Relaxed structures from a DFT study of these cases:
- tricarbonyl(trimethylenemethane)ruthenium adsorbed on a full inhibitor layer of butylamine (bound by BuNH2 → C4H10N* + ½ H2; 2.5 per nm²) on bare Ru(0001)
- the reaction Ru(tmm)(CO)3 → C7H5O3Ru* + H* (by C-H scission; Ru(tmm)(CO)3 = tricarbonyl(trimethylenemethane)ruthenium) at a full inhibitor layer of butylamine (bound by BuNH2 → C4H10N* + ½ H2; 2.5 per nm²) on bare Ru(0001)
- the reaction Ru(tmm)(CO)3 → Ru(tmm)(CO)2* + CO* (Ru(tmm)(CO)3 = tricarbonyl(trimethylenemethane)ruthenium) at a full inhibitor layer of butylamine (bound by BuNH2 → C4H10N* + ½ H2; 2.5 per nm²) on bare Ru(0001)
- the reaction Ru(tmm)(CO)3 → Ru(tmm)(CO)3* (between the inhibitors; Ru(tmm)(CO)3 = tricarbonyl(trimethylenemethane)ruthenium) at a full inhibitor layer of butylamine (bound by BuNH2 → C4H10N* + ½ H2; 2.5 per nm²) on bare Ru(0001)
- tricarbonyl(trimethylenemethane)ruthenium adsorbed on a full inhibitor layer of butylamine (bound by BuNH2 → C4H10N* + ½ H2; 2.5 per nm²), less one molecule per cell, on bare Ru(0001)
- the reaction Ru(tmm)(CO)3 → Ru(tmm)(CO)2* + CO* (Ru(tmm)(CO)3 = tricarbonyl(trimethylenemethane)ruthenium) at a full inhibitor layer of butylamine (bound by BuNH2 → C4H10N* + ½ H2; 2.5 per nm²), less one molecule per cell, on bare Ru(0001)

They can include metastable forms and reference structures, such as a clean host or a free molecule. Learned potentials proposed many of the starting structures, and made any amorphous part.

A slab (C23H46N4O3Ru101), relaxed in r2SCAN+rVV10 with the first 50 atoms held:
177
Lattice="13.485 0 0 -6.7425 11.6784 0 0 0 27.5" pbc="T T F"
Ru 0 1.557 6
Ru 2.697 1.557 6
Ru 5.394 1.557 6
Ru 8.091 1.557 6
Ru 10.788 1.557 6
Ru -1.349 3.893 6
Ru 1.348 3.893 6
Ru 4.045 3.893 6
Ru 6.742 3.893 6
Ru 9.439 3.893 6
Ru -2.697 6.229 6
Ru 0 6.229 6
Ru 2.697 6.229 6
Ru 5.394 6.229 6
Ru 8.091 6.229 6
Ru -4.046 8.564 6
Ru -1.349 8.564 6
Ru 1.348 8.564 6
Ru 4.045 8.564 6
Ru 6.742 8.564 6
Ru -5.394 10.9 6
Ru -2.697 10.9 6
Ru 0 10.9 6
Ru 2.697 10.9 6
Ru 5.394 10.9 6
Ru 1.348 0.779 8.126
Ru 4.045 0.779 8.126
Ru 6.742 0.779 8.126
Ru 9.439 0.779 8.126
Ru 12.136 0.779 8.126
Ru 0 3.114 8.126
Ru 2.697 3.114 8.126
Ru 5.394 3.114 8.126
Ru 8.091 3.114 8.126
Ru 10.788 3.114 8.126
Ru -1.349 5.45 8.126
Ru 1.348 5.45 8.126
Ru 4.045 5.45 8.126
Ru 6.742 5.45 8.126
Ru 9.439 5.45 8.126
Ru -2.697 7.786 8.126
Ru 0 7.786 8.126
Ru 2.697 7.786 8.126
Ru 5.394 7.786 8.126
Ru 8.091 7.786 8.126
Ru -4.046 10.121 8.126
Ru -1.349 10.121 8.126
Ru 1.348 10.121 8.126
Ru 4.045 10.121 8.126
Ru 6.742 10.121 8.126
Ru 10.794 1.549 10.231
Ru -1.362 3.894 10.248
Ru 1.36 3.902 10.239
Ru 6.745 3.9 10.23
Ru -2.703 6.232 10.239
Ru 0.002 6.228 10.246
Ru 2.704 6.232 10.229
Ru 5.397 6.223 10.246
Ru 8.086 6.219 10.249
Ru -1.359 8.568 10.243
Ru 1.35 8.56 10.233
Ru 4.043 8.559 10.241
Ru -2.692 10.902 10.236
Ru 2.693 10.906 10.235
Ru -0.004 1.547 10.269
Ru 5.395 1.549 10.261
Ru 2.697 1.554 10.261
Ru 8.089 1.559 10.255
Ru 4.048 3.893 10.252
Ru 9.442 3.9 10.264
Ru -4.044 8.564 10.252
Ru 6.744 8.562 10.265
Ru -5.394 10.906 10.257
Ru -0.012 10.901 10.263
Ru 5.398 10.917 10.257
Ru 4.038 0.803 12.293
Ru 9.442 0.775 12.269
Ru 10.76 3.046 12.313
Ru 0.028 3.137 12.306
Ru 2.745 3.088 12.287
Ru 5.376 3.111 12.28
Ru 8.086 3.101 12.279
Ru 1.318 5.436 12.34
Ru 4.025 5.453 12.333
Ru -2.67 7.8 12.284
Ru -0.02 7.8 12.272
Ru 2.707 7.804 12.329
Ru 5.414 7.807 12.274
Ru 8.087 7.805 12.291
Ru -4.042 10.094 12.29
Ru 1.364 10.11 12.272
Ru 4.055 10.113 12.277
Ru 6.745 10.081 12.288
Ru 1.346 0.773 12.351
Ru 6.748 0.773 12.354
Ru 12.122 0.76 12.375
Ru 6.762 5.443 12.373
Ru -1.265 5.453 12.398
Ru 9.431 5.485 12.382
Ru -1.368 10.115 12.38
H -2.595 4.63 13.233
C -0.017 4.768 13.896
H -0.04 3.608 14.094
H 10.134 2.591 14.401
C 12.212 0.46 14.533
N 6.741 0.607 14.536
N 1.203 0.705 14.532
C 6.931 5.437 14.542
N 3.815 5.633 14.473
C 2.794 7.872 14.472
C -1.204 10.13 14.547
N 9.351 5.728 14.552
H 7.996 7.31 14.638
H 2.056 9.879 14.599
H -4.066 10.011 14.577
H 5.591 11.042 14.62
H 7.778 3.445 14.714
H 2.901 5.252 14.714
H 4.88 7.431 14.747
H -0.213 9.67 14.705
H 3.803 9.759 14.737
H 7.618 0.159 14.792
H 6.034 3.507 14.796
H -3.342 6.304 14.828
H 1.838 7.431 14.758
H -2.317 8.31 14.827
H -5.31 11.422 14.764
H 10.106 0.246 14.923
H 4.703 0.427 14.885
H 1.974 1.271 14.881
H 6.775 1.548 14.916
H 4.496 5.023 14.916
H 6.049 5.954 14.914
H 9.517 4.817 14.976
C 8.082 6.283 15.035
C 3.899 7.005 15.021
C 6.941 4.031 15.147
H -0.791 7.096 15.091
C 2.862 9.274 15.055
C -1.131 11.532 15.12
C -0.061 1.068 15.209
H -0.125 2.156 15.226
C 0.43 5.324 15.164
C 10.954 0.814 15.333
C -2.194 9.275 15.345
C 10.573 2.283 15.373
H 11.413 2.947 15.586
C -3.572 9.866 15.557
C -0.057 6.571 15.692
H 1.562 3.601 15.89
H 9.806 2.475 16.133
C 1.252 4.618 16.125
H 8.105 6.371 16.131
H 3.871 6.946 16.123
H -4.211 9.191 16.131
H -3.54 10.827 16.076
H 0.635 7.214 16.224
H -1.027 11.511 16.22
H -0.005 0.739 16.26
H -1.763 9.034 16.33
H 11.086 0.464 16.369
C 2.737 9.382 16.578
C 7.01 3.959 16.675
H 2.004 5.195 16.659
H 1.833 8.88 16.932
H 2.683 10.427 16.892
H 6.904 2.93 17.031
H 7.954 4.344 17.065
H 6.207 4.549 17.126
Ru -0.697 4.979 17.068
H 3.59 8.935 17.091
C -2.485 5.56 17.367
O 9.962 5.973 17.662
C -0.952 3.236 17.814
O -1.082 2.206 18.31
C 0.042 5.809 18.584
O 0.472 6.311 19.524

A slab (C23H46N4O3Ru101), relaxed in r2SCAN+rVV10 with the first 50 atoms held:
177
Lattice="13.485 0 0 -6.7425 11.6784 0 0 0 27.5" pbc="T T F"
Ru 0 1.557 6
Ru 2.697 1.557 6
Ru 5.394 1.557 6
Ru 8.091 1.557 6
Ru 10.788 1.557 6
Ru -1.349 3.893 6
Ru 1.348 3.893 6
Ru 4.045 3.893 6
Ru 6.742 3.893 6
Ru 9.439 3.893 6
Ru -2.697 6.229 6
Ru 0 6.229 6
Ru 2.697 6.229 6
Ru 5.394 6.229 6
Ru 8.091 6.229 6
Ru -4.046 8.564 6
Ru -1.349 8.564 6
Ru 1.348 8.564 6
Ru 4.045 8.564 6
Ru 6.742 8.564 6
Ru -5.394 10.9 6
Ru -2.697 10.9 6
Ru 0 10.9 6
Ru 2.697 10.9 6
Ru 5.394 10.9 6
Ru 1.348 0.779 8.126
Ru 4.045 0.779 8.126
Ru 6.742 0.779 8.126
Ru 9.439 0.779 8.126
Ru 12.136 0.779 8.126
Ru 0 3.114 8.126
Ru 2.697 3.114 8.126
Ru 5.394 3.114 8.126
Ru 8.091 3.114 8.126
Ru 10.788 3.114 8.126
Ru -1.349 5.45 8.126
Ru 1.348 5.45 8.126
Ru 4.045 5.45 8.126
Ru 6.742 5.45 8.126
Ru 9.439 5.45 8.126
Ru -2.697 7.786 8.126
Ru 0 7.786 8.126
Ru 2.697 7.786 8.126
Ru 5.394 7.786 8.126
Ru 8.091 7.786 8.126
Ru -4.046 10.121 8.126
Ru -1.349 10.121 8.126
Ru 1.348 10.121 8.126
Ru 4.045 10.121 8.126
Ru 6.742 10.121 8.126
Ru 10.795 1.548 10.231
Ru -1.362 3.894 10.249
Ru 1.36 3.902 10.239
Ru 6.745 3.899 10.23
Ru -2.702 6.231 10.24
Ru 0.002 6.227 10.246
Ru 2.704 6.232 10.228
Ru 5.398 6.223 10.246
Ru 8.087 6.219 10.249
Ru -1.358 8.568 10.243
Ru 1.35 8.56 10.232
Ru 4.043 8.559 10.242
Ru -2.692 10.902 10.236
Ru 2.692 10.907 10.236
Ru -0.004 1.547 10.269
Ru 5.395 1.549 10.261
Ru 2.697 1.554 10.261
Ru 8.089 1.559 10.255
Ru 4.049 3.893 10.251
Ru 9.442 3.9 10.264
Ru -4.044 8.564 10.252
Ru 6.744 8.562 10.265
Ru -5.394 10.906 10.257
Ru -0.012 10.9 10.263
Ru 5.399 10.916 10.257
Ru 4.038 0.804 12.293
Ru 9.441 0.773 12.269
Ru 10.76 3.045 12.314
Ru 0.029 3.138 12.306
Ru 2.746 3.088 12.286
Ru 5.375 3.11 12.28
Ru 8.085 3.102 12.278
Ru 1.319 5.437 12.339
Ru 4.026 5.453 12.331
Ru -2.67 7.8 12.285
Ru -0.019 7.8 12.272
Ru 2.707 7.804 12.329
Ru 5.415 7.807 12.274
Ru 8.087 7.805 12.291
Ru -4.042 10.094 12.291
Ru 1.363 10.109 12.271
Ru 4.054 10.112 12.277
Ru 6.746 10.081 12.289
Ru 1.346 0.774 12.352
Ru 6.749 0.773 12.353
Ru 12.123 0.759 12.375
Ru 6.763 5.443 12.373
Ru -1.264 5.454 12.4
Ru 9.431 5.485 12.381
Ru -1.368 10.115 12.381
H -2.593 4.629 13.233
C -0.015 4.769 13.898
H -0.038 3.61 14.094
H 10.122 2.581 14.384
C 12.211 0.46 14.533
N 6.742 0.608 14.535
N 1.203 0.712 14.534
C 6.932 5.438 14.541
N 3.819 5.632 14.47
C 2.804 7.874 14.472
C -1.202 10.131 14.548
N 9.353 5.723 14.551
H 8.002 7.309 14.638
H 2.057 9.875 14.622
H -4.07 9.996 14.585
H 5.592 11.043 14.623
H 7.777 3.444 14.72
H 2.903 5.255 14.711
H 4.889 7.428 14.74
H -0.21 9.672 14.703
H 3.809 9.769 14.71
H 7.62 0.16 14.791
H 6.033 3.509 14.794
H -3.338 6.295 14.829
H 1.848 7.439 14.761
H -2.31 8.309 14.833
H -5.304 11.432 14.77
H 10.107 0.242 14.923
H 4.705 0.428 14.885
H 1.969 1.284 14.883
H 6.776 1.55 14.914
H 4.498 5.019 14.912
H 6.052 5.956 14.914
H 9.515 4.811 14.973
C 8.086 6.281 15.034
C 3.909 7.004 15.018
C 6.939 4.033 15.148
H -0.768 7.106 15.096
C 2.88 9.276 15.053
C -1.129 11.534 15.12
C -0.063 1.072 15.21
H -0.131 2.159 15.225
C 0.438 5.323 15.164
C 10.952 0.815 15.329
C -2.189 9.275 15.349
C 10.565 2.284 15.359
H 11.402 2.954 15.566
C -3.569 9.862 15.563
C -0.039 6.573 15.696
H 1.559 3.592 15.888
H 9.796 2.478 16.115
C 1.257 4.61 16.124
H 8.109 6.369 16.13
H 3.885 6.945 16.119
H -4.201 9.189 16.147
H -3.537 10.827 16.075
H 0.658 7.207 16.231
H -1.024 11.512 16.221
H -0.007 0.745 16.261
H -1.755 9.038 16.333
H 11.084 0.472 16.368
C 2.8 9.379 16.58
C 7 3.963 16.677
H 2.013 5.182 16.657
H 2.716 10.421 16.897
H 6.892 2.935 17.035
H 1.929 8.842 16.963
H 7.943 4.349 17.07
H 6.195 4.555 17.122
Ru -0.693 4.981 17.065
H 3.687 8.965 17.063
C -2.478 5.568 17.36
O 9.967 5.979 17.654
C -0.959 3.238 17.807
O -1.091 2.21 18.308
C 0.052 5.8 18.584
O 0.492 6.299 19.522

A slab (C19H36N3O3Ru101), relaxed in r2SCAN+rVV10 with the first 50 atoms held:
162
Lattice="13.485 0 0 -6.7425 11.6784 0 0 0 25" pbc="T T F"
Ru 0 1.557 6
Ru 2.697 1.557 6
Ru 5.394 1.557 6
Ru 8.091 1.557 6
Ru 10.788 1.557 6
Ru -1.349 3.893 6
Ru 1.348 3.893 6
Ru 4.045 3.893 6
Ru 6.742 3.893 6
Ru 9.439 3.893 6
Ru -2.697 6.229 6
Ru 0 6.229 6
Ru 2.697 6.229 6
Ru 5.394 6.229 6
Ru 8.091 6.229 6
Ru -4.046 8.564 6
Ru -1.349 8.564 6
Ru 1.348 8.564 6
Ru 4.045 8.564 6
Ru 6.742 8.564 6
Ru -5.394 10.9 6
Ru -2.697 10.9 6
Ru 0 10.9 6
Ru 2.697 10.9 6
Ru 5.394 10.9 6
Ru 1.348 0.779 8.126
Ru 4.045 0.779 8.126
Ru 6.742 0.779 8.126
Ru 9.439 0.779 8.126
Ru 12.136 0.779 8.126
Ru 0 3.114 8.126
Ru 2.697 3.114 8.126
Ru 5.394 3.114 8.126
Ru 8.091 3.114 8.126
Ru 10.788 3.114 8.126
Ru -1.349 5.45 8.126
Ru 1.348 5.45 8.126
Ru 4.045 5.45 8.126
Ru 6.742 5.45 8.126
Ru 9.439 5.45 8.126
Ru -2.697 7.786 8.126
Ru 0 7.786 8.126
Ru 2.697 7.786 8.126
Ru 5.394 7.786 8.126
Ru 8.091 7.786 8.126
Ru -4.046 10.121 8.126
Ru -1.349 10.121 8.126
Ru 1.348 10.121 8.126
Ru 4.045 10.121 8.126
Ru 6.742 10.121 8.126
Ru 10.784 1.549 10.236
Ru -1.343 3.9 10.248
Ru 1.345 3.891 10.235
Ru 4.035 3.902 10.244
Ru 6.749 3.895 10.23
Ru -0.003 6.223 10.226
Ru 8.086 6.222 10.245
Ru -1.351 8.575 10.248
Ru 1.368 8.561 10.226
Ru 4.047 8.561 10.21
Ru -2.686 10.897 10.242
Ru 2.694 10.907 10.248
Ru 5.392 10.91 10.249
Ru -0.01 1.544 10.261
Ru 2.699 1.551 10.265
Ru 5.398 1.553 10.251
Ru 8.094 1.558 10.26
Ru 9.428 3.892 10.251
Ru -2.695 6.225 10.264
Ru 2.685 6.242 10.261
Ru 5.393 6.228 10.26
Ru -4.049 8.554 10.278
Ru 6.75 8.555 10.261
Ru -5.398 10.903 10.263
Ru -0.009 10.886 10.253
Ru 1.333 0.799 12.349
Ru 4.054 0.814 12.278
Ru 6.751 0.766 12.338
Ru 9.434 0.77 12.286
Ru -0.028 3.113 12.276
Ru 2.733 3.109 12.275
Ru 5.37 3.135 12.27
Ru 8.094 3.096 12.279
Ru 10.798 3.107 12.28
Ru -1.352 5.388 12.285
Ru 4.057 5.403 12.285
Ru 9.443 5.432 12.341
Ru -2.698 7.781 12.31
Ru 5.388 7.787 12.311
Ru 8.063 7.794 12.293
Ru -4.065 10.11 12.307
Ru 1.34 10.133 12.277
Ru 4.013 10.1 12.302
Ru 6.75 10.101 12.282
Ru 12.111 0.772 12.365
Ru 6.742 5.435 12.365
Ru 0.037 7.752 12.364
Ru 2.663 7.785 12.428
Ru -1.387 10.159 12.38
Ru 1.372 5.376 12.529
C 3.954 8.549 14.015
C -0.777 7.375 14.094
H 4.981 8.088 14.219
H 4.11 9.678 14.176
C 1.574 4.786 14.322
H -3.844 10.66 14.306
N 6.645 0.638 14.505
C 12.25 0.648 14.532
N 1.202 1.02 14.526
C 6.875 5.433 14.532
N 9.34 5.546 14.509
O -1.922 7.351 14.538
C -1.709 10.438 14.528
H 4.58 0.883 14.635
H 10.63 2.922 14.574
H 8.091 7.22 14.64
H -0.203 2.547 14.745
H 7.61 3.406 14.735
Ru 1.168 7.044 14.684
H -3.309 9.011 14.715
H 5.784 11.274 14.715
H 10.12 0.432 14.822
H 1.932 1.665 14.823
H 5.859 3.56 14.757
H -3.322 6.052 14.833
H 0.634 11.672 14.797
H 1.407 0.114 14.937
H 6.875 1.546 14.9
H 9.411 4.6 14.874
H 6.002 5.999 14.877
C -3.128 10.061 14.936
C 5.342 0.164 15.004
C -0.095 1.497 15.05
C 8.103 6.18 15.012
H -1.002 9.745 15.006
H 1.731 9.817 15.005
C 6.784 4.031 15.135
C 3.061 8.119 15.112
O 1.808 4.007 15.185
C 10.969 0.92 15.329
H 3.835 6.105 15.306
C 10.647 2.391 15.544
C 1.924 8.891 15.549
C 3.133 6.831 15.709
H 9.663 2.516 16.007
H 5.328 0.237 16.104
H 8.151 6.248 16.112
H -0.055 1.5 16.154
H 11.385 2.895 16.171
H 11.044 0.438 16.317
C 0.292 6.517 16.254
C -3.532 10.307 16.395
H 1.721 8.938 16.614
H -4.535 9.916 16.584
C 6.786 3.962 16.665
H -3.526 11.365 16.666
H 2.923 6.735 16.767
H 6.607 2.943 17.018
H 7.736 4.292 17.091
H 5.997 4.598 17.075
H -2.841 9.786 17.063
O -0.294 6.195 17.192

A slab (C19H36N3O3Ru101), relaxed in r2SCAN+rVV10 with the first 50 atoms held:
162
Lattice="13.485 0 0 -6.7425 11.6784 0 0 0 25" pbc="T T F"
Ru 0 1.557 6
Ru 2.697 1.557 6
Ru 5.394 1.557 6
Ru 8.091 1.557 6
Ru 10.788 1.557 6
Ru -1.349 3.893 6
Ru 1.348 3.893 6
Ru 4.045 3.893 6
Ru 6.742 3.893 6
Ru 9.439 3.893 6
Ru -2.697 6.229 6
Ru 0 6.229 6
Ru 2.697 6.229 6
Ru 5.394 6.229 6
Ru 8.091 6.229 6
Ru -4.046 8.564 6
Ru -1.349 8.564 6
Ru 1.348 8.564 6
Ru 4.045 8.564 6
Ru 6.742 8.564 6
Ru -5.394 10.9 6
Ru -2.697 10.9 6
Ru 0 10.9 6
Ru 2.697 10.9 6
Ru 5.394 10.9 6
Ru 1.348 0.779 8.126
Ru 4.045 0.779 8.126
Ru 6.742 0.779 8.126
Ru 9.439 0.779 8.126
Ru 12.136 0.779 8.126
Ru 0 3.114 8.126
Ru 2.697 3.114 8.126
Ru 5.394 3.114 8.126
Ru 8.091 3.114 8.126
Ru 10.788 3.114 8.126
Ru -1.349 5.45 8.126
Ru 1.348 5.45 8.126
Ru 4.045 5.45 8.126
Ru 6.742 5.45 8.126
Ru 9.439 5.45 8.126
Ru -2.697 7.786 8.126
Ru 0 7.786 8.126
Ru 2.697 7.786 8.126
Ru 5.394 7.786 8.126
Ru 8.091 7.786 8.126
Ru -4.046 10.121 8.126
Ru -1.349 10.121 8.126
Ru 1.348 10.121 8.126
Ru 4.045 10.121 8.126
Ru 6.742 10.121 8.126
Ru -0.009 1.548 10.249
Ru 2.702 1.547 10.25
Ru 10.791 1.55 10.244
Ru -1.352 3.896 10.248
Ru 1.345 3.875 10.24
Ru 4.052 3.917 10.249
Ru 6.737 3.907 10.238
Ru 9.433 3.899 10.248
Ru 2.688 6.23 10.231
Ru 5.388 6.23 10.242
Ru -1.343 8.565 10.244
Ru 4.056 8.552 10.247
Ru -2.685 10.905 10.238
Ru 2.696 10.92 10.232
Ru 5.407 10.917 10.248
Ru 5.391 1.562 10.257
Ru 8.096 1.558 10.258
Ru -2.696 6.229 10.267
Ru 0.005 6.236 10.257
Ru 8.087 6.221 10.25
Ru -4.041 8.564 10.251
Ru 1.348 8.553 10.256
Ru 6.741 8.564 10.256
Ru -5.399 10.903 10.253
Ru -0.01 10.903 10.264
Ru 1.354 0.79 12.334
Ru 4.05 0.771 12.275
Ru 6.731 0.798 12.348
Ru 9.449 0.827 12.289
Ru -0.029 3.11 12.274
Ru 2.73 3.084 12.294
Ru 5.413 3.136 12.277
Ru 8.103 3.1 12.276
Ru 10.784 3.101 12.276
Ru -1.369 5.444 12.326
Ru 1.334 5.405 12.332
Ru 9.43 5.461 12.338
Ru -2.717 7.815 12.277
Ru 5.432 7.792 12.29
Ru 8.086 7.814 12.286
Ru -4.051 10.112 12.285
Ru 1.358 10.128 12.298
Ru 4.077 10.117 12.289
Ru 6.754 10.095 12.287
Ru 12.135 0.801 12.374
Ru 4 5.525 12.428
Ru 6.756 5.462 12.374
Ru 0.006 7.802 12.384
Ru 2.734 7.914 12.387
Ru -1.369 10.121 12.372
C 0.143 6.333 13.823
C 3.109 4.606 13.95
C 2.788 9.292 14.074
H 3.709 9.948 14.232
H 1.912 10.005 14.218
O 3.145 3.453 14.437
O -0.884 5.87 14.414
N 6.59 0.717 14.527
C 12.322 0.779 14.539
N 1.283 1.024 14.497
H 10.862 3.137 14.544
C 6.926 5.459 14.539
N 9.396 5.581 14.507
C -1.302 10.23 14.535
Ru 2.165 6.346 14.609
H -4.146 10.021 14.582
H 4.525 0.529 14.72
H -0.024 2.645 14.659
H 5.879 3.607 14.733
H 8.136 7.241 14.676
H -0.282 9.866 14.712
H 5.818 11.402 14.749
H 10.185 0.676 14.848
H 2.064 1.616 14.775
H 7.631 3.422 14.779
H -3.255 6.075 14.819
H 1.428 0.104 14.904
H 7.447 0.28 14.859
H 6.592 1.671 14.874
H 9.484 4.633 14.862
H 6.053 6.03 14.871
H -2.275 8.335 14.867
C 0.023 1.596 15.011
C 8.157 6.197 15.03
H 4.752 7.609 15.018
C -1.319 11.654 15.049
C 6.799 4.061 15.141
C 2.737 8.352 15.23
C 11.063 1.127 15.34
C -2.232 9.325 15.347
C 10.822 2.616 15.521
C 3.829 7.508 15.581
H 0.608 8.565 15.613
C -3.64 9.856 15.552
C 1.519 8.057 15.897
H 9.839 2.804 15.965
H 0.071 1.655 16.113
H 11.579 3.091 16.149
C 1.707 5.273 16.064
H 8.209 6.239 16.131
H -4.262 9.148 16.105
H -3.638 10.802 16.101
H 5.43 0.009 16.155
H 11.121 0.665 16.338
H -1.789 9.15 16.341
H 3.931 7.188 16.611
C 6.729 4.002 16.669
O 1.396 4.562 16.917
H 1.565 7.722 16.926
H 6.535 2.984 17.021
H 5.921 4.639 17.035
H 7.659 4.335 17.136

A slab (C19H36N3O3Ru101), relaxed in r2SCAN+rVV10 with the first 50 atoms held:
162
Lattice="13.485 0 0 -6.7425 11.6784 0 0 0 25" pbc="T T F"
Ru 0 1.557 6
Ru 2.697 1.557 6
Ru 5.394 1.557 6
Ru 8.091 1.557 6
Ru 10.788 1.557 6
Ru -1.349 3.893 6
Ru 1.348 3.893 6
Ru 4.045 3.893 6
Ru 6.742 3.893 6
Ru 9.439 3.893 6
Ru -2.697 6.229 6
Ru 0 6.229 6
Ru 2.697 6.229 6
Ru 5.394 6.229 6
Ru 8.091 6.229 6
Ru -4.046 8.564 6
Ru -1.349 8.564 6
Ru 1.348 8.564 6
Ru 4.045 8.564 6
Ru 6.742 8.564 6
Ru -5.394 10.9 6
Ru -2.697 10.9 6
Ru 0 10.9 6
Ru 2.697 10.9 6
Ru 5.394 10.9 6
Ru 1.348 0.779 8.126
Ru 4.045 0.779 8.126
Ru 6.742 0.779 8.126
Ru 9.439 0.779 8.126
Ru 12.136 0.779 8.126
Ru 0 3.114 8.126
Ru 2.697 3.114 8.126
Ru 5.394 3.114 8.126
Ru 8.091 3.114 8.126
Ru 10.788 3.114 8.126
Ru -1.349 5.45 8.126
Ru 1.348 5.45 8.126
Ru 4.045 5.45 8.126
Ru 6.742 5.45 8.126
Ru 9.439 5.45 8.126
Ru -2.697 7.786 8.126
Ru 0 7.786 8.126
Ru 2.697 7.786 8.126
Ru 5.394 7.786 8.126
Ru 8.091 7.786 8.126
Ru -4.046 10.121 8.126
Ru -1.349 10.121 8.126
Ru 1.348 10.121 8.126
Ru 4.045 10.121 8.126
Ru 6.742 10.121 8.126
Ru 0.003 1.56 10.238
Ru 10.795 1.555 10.247
Ru 1.347 3.898 10.223
Ru 4.054 3.891 10.235
Ru 6.743 3.903 10.242
Ru -0.006 6.237 10.238
Ru -4.041 8.567 10.25
Ru -1.355 8.576 10.243
Ru -2.697 10.909 10.233
Ru 5.394 10.91 10.244
Ru 2.686 1.559 10.252
Ru 5.391 1.556 10.253
Ru 8.096 1.551 10.263
Ru -1.331 3.879 10.26
Ru 9.441 3.896 10.253
Ru -2.697 6.23 10.251
Ru 2.704 6.22 10.262
Ru 5.386 6.212 10.257
Ru 8.085 6.217 10.251
Ru 1.349 8.573 10.255
Ru 4.051 8.571 10.251
Ru 6.742 8.554 10.267
Ru -5.394 10.903 10.251
Ru -0.003 10.905 10.252
Ru 2.697 10.898 10.256
Ru 1.328 0.741 12.347
Ru 4.051 0.741 12.287
Ru 6.728 0.81 12.344
Ru 9.458 0.781 12.29
Ru 8.116 3.104 12.282
Ru 10.786 3.074 12.287
Ru 5.425 3.156 12.271
Ru -1.354 5.476 12.316
Ru 1.354 5.459 12.309
Ru 9.463 5.463 12.32
Ru -2.697 7.822 12.273
Ru -0.006 7.777 12.268
Ru 2.717 7.79 12.314
Ru 5.427 7.789 12.288
Ru 8.099 7.814 12.287
Ru -4.016 10.087 12.283
Ru 1.33 10.132 12.33
Ru 4.073 10.125 12.284
Ru 6.751 10.078 12.277
Ru 12.123 0.754 12.35
Ru 0.059 3.14 12.412
Ru 2.782 3.06 12.387
Ru 6.792 5.444 12.394
Ru 3.989 5.514 12.432
Ru -1.297 10.096 12.355
C 0.019 4.551 13.874
C 3.237 2.622 14.21
C 3.783 6.829 14.175
H 3.126 7.779 14.173
H 0.86 9.994 14.207
C -0.299 9.947 14.26
H -0.264 7.769 14.438
N 1.109 0.399 14.511
C 12.107 0.353 14.485
N 6.637 0.721 14.532
O -0.942 5.114 14.459
N 9.55 5.576 14.483
H 4.772 7.231 14.479
H 10.994 2.9 14.56
H 7.937 3.357 14.582
C 7.107 5.375 14.551
H 5.376 10.929 14.581
H -5.57 11.065 14.62
H 9.965 0.527 14.667
H 6.201 3.45 14.744
Ru 2.044 4.286 14.651
H 8.258 7.201 14.7
H -2.672 8.429 14.72
H 7.596 0.869 14.835
H 9.697 4.636 14.844
H -3.112 6.106 14.754
H 6.08 1.504 14.863
O 3.84 1.802 14.87
H 1.927 0.784 14.979
H 6.227 5.877 14.966
C 8.312 6.155 15.037
C -0.538 8.658 15.049
H -0.11 1.972 15.074
C 7.126 3.941 15.079
C -0.645 11.157 15.115
C 10.863 0.84 15.236
C -0.13 0.887 15.154
H -1.727 11.275 15.179
C 3.203 6.018 15.282
H 1.279 6.974 15.257
H 4.767 4.53 15.423
C 10.807 2.336 15.494
C -1.954 8.439 15.555
C 1.874 6.216 15.739
C 3.824 4.857 15.829
H 9.83 2.63 15.885
H 0.151 8.627 15.907
H 8.377 6.179 16.138
H -2.015 7.491 16.097
H -0.258 11.035 16.142
H 10.785 0.318 16.203
H -0.108 0.628 16.227
H 11.57 2.668 16.202
C 1.356 3.542 16.213
H -2.273 9.234 16.234
C 7.264 3.778 16.595
H 1.631 6.006 16.775
H 7.151 2.732 16.894
H 3.654 4.617 16.872
H 8.236 4.117 16.959
H 6.497 4.358 17.113
O 0.934 3.146 17.212
